Relaxed structures from a DFT study of the Nb adatom on Al/Nb-terminated D022 Al3Nb(112)

They can include metastable forms and reference structures, such as a clean host or a free molecule. Learned potentials proposed many of the starting structures, and made any amorphous part.

A slab (Al60Nb21), relaxed in r2SCAN with the first 32 atoms held:
81
Lattice="10.1489 5.4228 0 0 10.8457 0 0 0 24" pbc="T T F"
Al 1.817 1.356 6.5
Al 4.354 2.711 6.5
Al 1.817 4.067 6.5
Al 6.891 4.067 6.5
Nb 4.354 5.423 6.5
Nb 9.428 5.423 6.5
Al 1.817 6.779 6.5
Al 6.891 6.779 6.5
Al 4.354 8.134 6.5
Al 9.428 8.134 6.5
Al 1.817 9.49 6.5
Al 6.891 9.49 6.5
Nb 4.354 10.846 6.5
Nb 9.428 10.846 6.5
Al 6.891 12.201 6.5
Al 9.428 13.557 6.5
Nb 0.728 2.711 8.792
Al 3.265 4.067 8.792
Al 0.728 5.423 8.792
Al 5.803 5.423 8.792
Al 3.265 6.779 8.792
Al 8.34 6.779 8.792
Nb 0.728 8.134 8.792
Nb 5.803 8.134 8.792
Al 3.265 9.49 8.792
Al 8.34 9.49 8.792
Al 0.728 10.846 8.792
Al 5.803 10.846 8.792
Al 3.265 12.201 8.792
Al 8.34 12.201 8.792
Nb 5.803 13.557 8.792
Al 8.34 14.913 8.792
Al 2.156 2.71 11.094
Al 4.698 4.066 11.096
Nb 2.159 5.418 11.091
Nb 7.232 5.422 11.085
Al 4.702 6.775 11.102
Al 9.769 6.779 11.093
Al 2.159 8.135 11.106
Al 7.224 8.135 11.104
Al 4.699 9.491 11.101
Al 9.767 9.492 11.089
Nb 7.231 10.846 11.08
Nb 2.157 10.852 11.093
Al 4.693 12.2 11.098
Al 9.77 12.202 11.094
Al 7.222 13.556 11.1
Al 9.768 14.915 11.096
Al 1.056 1.32 13.397
Nb 3.584 2.706 13.414
Al 1.06 4.117 13.376
Al 6.124 4.064 13.4
Al 3.605 5.422 13.374
Al 8.635 5.411 13.377
Al 1.065 6.802 13.409
Al 6.146 6.775 13.434
Nb 3.611 8.123 13.406
Nb 8.69 8.134 13.395
Al 1.058 9.484 13.403
Al 6.132 9.488 13.419
Al 3.564 10.837 13.394
Al 8.631 10.865 13.369
Al 6.114 12.2 13.39
Nb 8.663 13.563 13.394
Nb 5.047 5.42 15.605
Nb 10.114 5.422 15.587
Nb 5.031 10.834 15.576
Nb 10.073 10.907 15.577
Nb 0.221 2.775 15.658
Al 2.708 4.024 15.705
Al 7.612 4.138 15.692
Al 2.549 6.701 15.723
Al 2.554 9.508 15.694
Al 7.626 9.521 15.733
Al 7.573 12.155 15.685
Al 7.672 6.769 15.753
Al 0.04 8.163 15.825
Al 5.114 8.128 15.861
Al 2.583 12.126 15.869
Al 5.172 13.537 15.851
Al 1.366 4.996 17.672

A slab (Al60Nb21), relaxed in r2SCAN with the first 32 atoms held:
81
Lattice="10.1489 5.4228 0 0 10.8457 0 0 0 24" pbc="T T F"
Al 1.817 1.356 6.5
Al 4.354 2.711 6.5
Al 1.817 4.067 6.5
Al 6.891 4.067 6.5
Nb 4.354 5.423 6.5
Nb 9.428 5.423 6.5
Al 1.817 6.779 6.5
Al 6.891 6.779 6.5
Al 4.354 8.134 6.5
Al 9.428 8.134 6.5
Al 1.817 9.49 6.5
Al 6.891 9.49 6.5
Nb 4.354 10.846 6.5
Nb 9.428 10.846 6.5
Al 6.891 12.201 6.5
Al 9.428 13.557 6.5
Nb 0.728 2.711 8.792
Al 3.265 4.067 8.792
Al 0.728 5.423 8.792
Al 5.803 5.423 8.792
Al 3.265 6.779 8.792
Al 8.34 6.779 8.792
Nb 0.728 8.134 8.792
Nb 5.803 8.134 8.792
Al 3.265 9.49 8.792
Al 8.34 9.49 8.792
Al 0.728 10.846 8.792
Al 5.803 10.846 8.792
Al 3.265 12.201 8.792
Al 8.34 12.201 8.792
Nb 5.803 13.557 8.792
Al 8.34 14.913 8.792
Al 2.152 2.71 11.102
Al 4.696 4.067 11.102
Nb 2.154 5.42 11.092
Nb 7.236 5.421 11.087
Al 4.703 6.774 11.102
Al 9.772 6.778 11.097
Al 2.158 8.137 11.1
Al 7.224 8.133 11.099
Al 4.694 9.493 11.092
Al 9.772 9.496 11.09
Nb 2.156 10.849 11.088
Nb 7.232 10.845 11.079
Al 4.693 12.203 11.097
Al 9.766 12.203 11.092
Al 7.219 13.558 11.107
Al 9.768 14.915 11.099
Al 1.064 1.321 13.409
Nb 3.592 2.71 13.407
Al 1.08 4.084 13.387
Al 6.115 4.066 13.407
Al 3.572 5.42 13.386
Al 8.633 5.406 13.384
Al 1.069 6.795 13.386
Al 6.14 6.777 13.432
Nb 3.611 8.136 13.391
Nb 8.683 8.14 13.394
Al 1.063 9.486 13.403
Al 6.119 9.495 13.398
Al 3.561 10.85 13.389
Al 8.626 10.866 13.358
Al 6.108 12.206 13.393
Nb 8.663 13.553 13.425
Nb 5.029 5.427 15.587
Nb 10.111 5.408 15.593
Nb 5.027 10.847 15.57
Nb 10.106 10.896 15.556
Nb 0.122 2.748 15.694
Al 7.593 4.128 15.695
Al 2.574 6.738 15.696
Al 2.568 9.547 15.692
Al 7.597 9.501 15.674
Al 7.569 12.132 15.699
Al 2.582 4.12 15.836
Al 7.65 6.761 15.782
Al 0.123 8.156 15.816
Al 5.091 8.133 15.858
Al 2.561 12.18 15.864
Al 5.101 13.56 15.872
Al 9.408 9.872 17.808

A slab (Al60Nb21), relaxed in r2SCAN with the first 32 atoms held:
81
Lattice="10.1489 5.4228 0 0 10.8457 0 0 0 24" pbc="T T F"
Al 1.817 1.356 6.5
Al 4.354 2.711 6.5
Al 1.817 4.067 6.5
Al 6.891 4.067 6.5
Nb 4.354 5.423 6.5
Nb 9.428 5.423 6.5
Al 1.817 6.779 6.5
Al 6.891 6.779 6.5
Al 4.354 8.134 6.5
Al 9.428 8.134 6.5
Al 1.817 9.49 6.5
Al 6.891 9.49 6.5
Nb 4.354 10.846 6.5
Nb 9.428 10.846 6.5
Al 6.891 12.201 6.5
Al 9.428 13.557 6.5
Nb 0.728 2.711 8.792
Al 3.265 4.067 8.792
Al 0.728 5.423 8.792
Al 5.803 5.423 8.792
Al 3.265 6.779 8.792
Al 8.34 6.779 8.792
Nb 0.728 8.134 8.792
Nb 5.803 8.134 8.792
Al 3.265 9.49 8.792
Al 8.34 9.49 8.792
Al 0.728 10.846 8.792
Al 5.803 10.846 8.792
Al 3.265 12.201 8.792
Al 8.34 12.201 8.792
Nb 5.803 13.557 8.792
Al 8.34 14.913 8.792
Al 2.145 2.712 11.116
Al 4.694 4.066 11.094
Nb 2.158 5.42 11.087
Nb 7.23 5.422 11.082
Al 4.696 6.777 11.088
Al 9.776 6.779 11.101
Al 2.159 8.131 11.095
Al 7.228 8.135 11.101
Al 4.698 9.493 11.09
Al 9.768 9.494 11.094
Nb 2.165 10.849 11.081
Nb 7.232 10.846 11.086
Al 4.704 12.186 11.092
Al 9.773 12.2 11.098
Al 7.223 13.557 11.107
Al 9.771 14.915 11.08
Al 1.077 1.361 13.424
Al 1.033 4.072 13.409
Al 6.134 4.072 13.407
Al 3.575 5.422 13.383
Al 8.661 5.429 13.359
Al 1.057 6.778 13.411
Al 6.122 6.774 13.392
Nb 3.603 8.133 13.397
Nb 8.657 8.138 13.407
Al 1.039 9.479 13.365
Al 6.128 9.498 13.395
Al 3.548 10.853 13.393
Al 8.646 10.857 13.382
Al 6.152 12.204 13.398
Nb 8.682 13.571 13.409
Nb 3.587 2.681 13.45
Nb 5.02 5.428 15.599
Nb 10.131 5.444 15.574
Al 2.564 9.529 15.572
Nb 4.989 10.874 15.612
Nb 10.093 10.872 15.599
Al 7.607 4.109 15.69
Al 2.508 4.186 15.682
Al 7.575 6.736 15.666
Al 2.537 6.769 15.713
Al 7.625 9.535 15.698
Al 7.64 12.176 15.707
Al 0.02 2.734 15.833
Al 5.131 8.119 15.832
Nb 2.606 1.435 15.871
Al 0.036 8.155 15.921
Al 5.199 13.558 15.876
Al 1.479 10.634 17.73

A slab (Al60Nb21), relaxed in r2SCAN with the first 32 atoms held:
81
Lattice="10.1489 5.4228 0 0 10.8457 0 0 0 24" pbc="T T F"
Al 1.817 1.356 6.5
Al 4.354 2.711 6.5
Al 1.817 4.067 6.5
Al 6.891 4.067 6.5
Nb 4.354 5.423 6.5
Nb 9.428 5.423 6.5
Al 1.817 6.779 6.5
Al 6.891 6.779 6.5
Al 4.354 8.134 6.5
Al 9.428 8.134 6.5
Al 1.817 9.49 6.5
Al 6.891 9.49 6.5
Nb 4.354 10.846 6.5
Nb 9.428 10.846 6.5
Al 6.891 12.201 6.5
Al 9.428 13.557 6.5
Nb 0.728 2.711 8.792
Al 3.265 4.067 8.792
Al 0.728 5.423 8.792
Al 5.803 5.423 8.792
Al 3.265 6.779 8.792
Al 8.34 6.779 8.792
Nb 0.728 8.134 8.792
Nb 5.803 8.134 8.792
Al 3.265 9.49 8.792
Al 8.34 9.49 8.792
Al 0.728 10.846 8.792
Al 5.803 10.846 8.792
Al 3.265 12.201 8.792
Al 8.34 12.201 8.792
Nb 5.803 13.557 8.792
Al 8.34 14.913 8.792
Al 2.137 2.713 11.113
Al 4.691 4.068 11.1
Nb 2.159 5.423 11.088
Nb 7.232 5.422 11.082
Al 4.697 6.779 11.094
Al 9.771 6.778 11.094
Al 2.162 8.135 11.102
Al 7.223 8.135 11.101
Al 4.698 9.497 11.097
Al 9.769 9.497 11.098
Nb 2.163 10.849 11.078
Nb 7.23 10.847 11.085
Al 4.698 12.188 11.097
Al 9.774 12.199 11.098
Al 7.221 13.557 11.102
Al 9.768 14.915 11.079
Al 1.052 1.351 13.413
Nb 3.58 2.703 13.428
Al 1.038 4.064 13.426
Al 6.141 4.078 13.413
Al 3.579 5.436 13.383
Al 8.655 5.427 13.371
Al 1.054 6.778 13.41
Al 6.13 6.784 13.403
Nb 3.604 8.146 13.419
Nb 8.661 8.138 13.389
Al 1.027 9.483 13.363
Al 6.135 9.482 13.399
Al 8.642 10.849 13.386
Al 3.528 10.861 13.403
Al 6.143 12.209 13.393
Nb 8.675 13.56 13.387
Nb 0 0.035 15.578
Nb 5.041 5.452 15.601
Al 2.474 9.546 15.61
Nb 4.965 10.85 15.613
Nb 10.1 10.856 15.604
Al 7.642 4.107 15.707
Al 2.549 4.197 15.699
Al 2.538 6.778 15.707
Al 7.591 6.757 15.684
Al 7.624 9.54 15.704
Al 7.644 12.167 15.716
Nb 2.557 1.45 15.831
Al 5.192 13.568 15.832
Al 10.089 8.149 15.896
Al 5.078 8.152 15.928
Al 10.145 13.563 15.857
Al 3.577 10.736 17.832

A slab (Al60Nb21), relaxed in r2SCAN with the first 32 atoms held:
81
Lattice="10.1489 5.4228 0 0 10.8457 0 0 0 24" pbc="T T F"
Al 1.817 1.356 6.5
Al 4.354 2.711 6.5
Al 1.817 4.067 6.5
Al 6.891 4.067 6.5
Nb 4.354 5.423 6.5
Nb 9.428 5.423 6.5
Al 1.817 6.779 6.5
Al 6.891 6.779 6.5
Al 4.354 8.134 6.5
Al 9.428 8.134 6.5
Al 1.817 9.49 6.5
Al 6.891 9.49 6.5
Nb 4.354 10.846 6.5
Nb 9.428 10.846 6.5
Al 6.891 12.201 6.5
Al 9.428 13.557 6.5
Nb 0.728 2.711 8.792
Al 3.265 4.067 8.792
Al 0.728 5.423 8.792
Al 5.803 5.423 8.792
Al 3.265 6.779 8.792
Al 8.34 6.779 8.792
Nb 0.728 8.134 8.792
Nb 5.803 8.134 8.792
Al 3.265 9.49 8.792
Al 8.34 9.49 8.792
Al 0.728 10.846 8.792
Al 5.803 10.846 8.792
Al 3.265 12.201 8.792
Al 8.34 12.201 8.792
Nb 5.803 13.557 8.792
Al 8.34 14.913 8.792
Al 2.155 2.717 11.102
Al 4.693 4.07 11.087
Nb 2.154 5.423 11.086
Nb 7.221 5.423 11.06
Al 4.693 6.776 11.087
Al 9.768 6.776 11.085
Al 2.155 8.129 11.102
Al 7.228 8.136 11.114
Al 4.705 9.492 11.094
Al 9.776 9.492 11.107
Nb 2.163 10.846 11.075
Nb 7.24 10.845 11.098
Al 4.705 12.2 11.094
Al 9.776 12.199 11.107
Al 7.228 13.555 11.114
Al 9.768 14.916 11.085
Al 8.601 5.422 13.315
Al 1.077 1.373 13.352
Nb 3.596 2.706 13.408
Al 1.052 4.071 13.435
Al 6.109 4.07 13.387
Al 3.556 5.423 13.382
Al 1.052 6.774 13.435
Al 6.109 6.775 13.387
Nb 3.595 8.139 13.409
Nb 8.681 8.116 13.447
Al 1.076 9.472 13.353
Al 6.139 9.492 13.416
Al 3.605 10.846 13.358
Al 8.662 10.845 13.405
Al 6.139 12.199 13.416
Nb 8.681 13.575 13.447
Nb 10.055 5.423 15.466
Nb 5.011 5.423 15.573
Nb 5.031 10.845 15.597
Nb 10.097 10.846 15.635
Al 2.542 4.116 15.726
Al 7.54 4.121 15.679
Al 2.541 6.73 15.725
Al 7.54 6.724 15.678
Al 2.611 9.488 15.658
Al 7.612 9.542 15.719
Al 7.612 12.149 15.719
Al 2.613 12.206 15.657
Al 5.132 8.123 15.847
Al 5.133 13.568 15.846
Al 0.032 2.693 15.969
Al 0.031 8.153 15.969
Nb 1.165 10.853 17.455

A slab (Al60Nb21), relaxed in r2SCAN with the first 32 atoms held:
81
Lattice="10.1489 5.4228 0 0 10.8457 0 0 0 24" pbc="T T F"
Al 1.817 1.356 6.5
Al 4.354 2.711 6.5
Al 1.817 4.067 6.5
Al 6.891 4.067 6.5
Nb 4.354 5.423 6.5
Nb 9.428 5.423 6.5
Al 1.817 6.779 6.5
Al 6.891 6.779 6.5
Al 4.354 8.134 6.5
Al 9.428 8.134 6.5
Al 1.817 9.49 6.5
Al 6.891 9.49 6.5
Nb 4.354 10.846 6.5
Nb 9.428 10.846 6.5
Al 6.891 12.201 6.5
Al 9.428 13.557 6.5
Nb 0.728 2.711 8.792
Al 3.265 4.067 8.792
Al 0.728 5.423 8.792
Al 5.803 5.423 8.792
Al 3.265 6.779 8.792
Al 8.34 6.779 8.792
Nb 0.728 8.134 8.792
Nb 5.803 8.134 8.792
Al 3.265 9.49 8.792
Al 8.34 9.49 8.792
Al 0.728 10.846 8.792
Al 5.803 10.846 8.792
Al 3.265 12.201 8.792
Al 8.34 12.201 8.792
Nb 5.803 13.557 8.792
Al 8.34 14.913 8.792
Al 2.152 2.712 11.112
Al 4.698 4.07 11.101
Nb 2.162 5.423 11.09
Nb 7.231 5.423 11.078
Al 4.698 6.776 11.101
Al 9.768 6.776 11.09
Al 2.152 8.134 11.112
Al 7.23 8.129 11.093
Al 4.692 9.496 11.094
Al 9.775 9.495 11.1
Nb 2.152 10.846 11.071
Nb 7.227 10.846 11.094
Al 4.692 12.195 11.095
Al 9.775 12.197 11.1
Al 7.23 13.563 11.094
Al 9.768 14.915 11.09
Al 3.522 10.846 13.344
Al 1.031 1.353 13.407
Nb 3.598 2.7 13.42
Al 1.051 4.064 13.419
Al 6.121 4.078 13.415
Al 3.572 5.423 13.395
Al 8.634 5.423 13.374
Al 1.051 6.782 13.419
Al 6.121 6.768 13.415
Nb 3.598 8.145 13.42
Nb 8.669 8.129 13.38
Al 6.158 9.434 13.383
Al 1.031 9.493 13.407
Al 8.63 10.846 13.392
Al 6.158 12.258 13.383
Nb 8.669 13.562 13.381
Nb 5.019 10.845 15.498
Nb 5.02 5.423 15.626
Nb 10.075 5.423 15.592
Nb 10.093 10.846 15.6
Al 2.453 1.372 15.716
Al 2.533 4.113 15.718
Al 7.597 4.104 15.695
Al 2.533 6.732 15.718
Al 7.597 6.741 15.695
Al 2.453 9.474 15.716
Al 7.639 9.534 15.707
Al 7.639 12.158 15.707
Al 10.093 8.146 15.875
Al 5.055 8.157 15.934
Al 5.055 13.534 15.934
Al 10.093 13.546 15.875
Nb 3.904 10.845 17.528

A slab (Al60Nb21), relaxed in r2SCAN with the first 32 atoms held:
81
Lattice="10.1489 5.4228 0 0 10.8457 0 0 0 24" pbc="T T F"
Al 1.817 1.356 6.5
Al 4.354 2.711 6.5
Al 1.817 4.067 6.5
Al 6.891 4.067 6.5
Nb 4.354 5.423 6.5
Nb 9.428 5.423 6.5
Al 1.817 6.779 6.5
Al 6.891 6.779 6.5
Al 4.354 8.134 6.5
Al 9.428 8.134 6.5
Al 1.817 9.49 6.5
Al 6.891 9.49 6.5
Nb 4.354 10.846 6.5
Nb 9.428 10.846 6.5
Al 6.891 12.201 6.5
Al 9.428 13.557 6.5
Nb 0.728 2.711 8.792
Al 3.265 4.067 8.792
Al 0.728 5.423 8.792
Al 5.803 5.423 8.792
Al 3.265 6.779 8.792
Al 8.34 6.779 8.792
Nb 0.728 8.134 8.792
Nb 5.803 8.134 8.792
Al 3.265 9.49 8.792
Al 8.34 9.49 8.792
Al 0.728 10.846 8.792
Al 5.803 10.846 8.792
Al 3.265 12.201 8.792
Al 8.34 12.201 8.792
Nb 5.803 13.557 8.792
Al 8.34 14.913 8.792
Al 2.141 2.711 11.123
Al 4.676 4.059 11.068
Nb 2.161 5.42 11.089
Nb 7.236 5.425 11.085
Al 4.693 6.772 11.112
Al 9.775 6.776 11.094
Al 2.16 8.134 11.106
Al 7.221 8.133 11.115
Al 4.694 9.495 11.112
Al 9.775 9.491 11.093
Nb 2.161 10.847 11.089
Nb 7.236 10.842 11.084
Al 4.676 12.208 11.068
Al 9.779 12.198 11.101
Al 7.259 13.556 11.069
Al 9.779 14.915 11.101
Al 6.158 4.179 13.244
Al 6.158 12.086 13.244
Al 1.052 1.36 13.407
Nb 3.646 2.71 13.439
Al 1.052 4.06 13.406
Al 3.552 5.423 13.415
Al 8.666 5.435 13.38
Al 1.054 6.777 13.411
Nb 3.592 8.133 13.417
Nb 8.654 8.133 13.406
Al 1.054 9.489 13.41
Al 3.552 10.843 13.415
Al 8.666 10.83 13.38
Nb 8.651 13.555 13.426
Al 6.116 6.802 13.452
Al 6.116 9.463 13.452
Al 5.848 13.554 15.199
Nb 10.118 5.439 15.583
Nb 10.118 10.826 15.583
Al 2.418 1.35 15.724
Al 2.417 4.069 15.723
Nb 5 5.208 15.651
Al 2.557 6.731 15.721
Al 7.599 6.743 15.74
Al 2.557 9.533 15.72
Al 7.598 9.521 15.74
Nb 5 11.054 15.651
Al 7.81 4.183 15.819
Al 7.81 12.081 15.819
Al 0.084 8.132 15.882
Al 5.095 8.132 15.881
Al 10.05 8.132 15.916
Nb 4.258 2.712 17.079
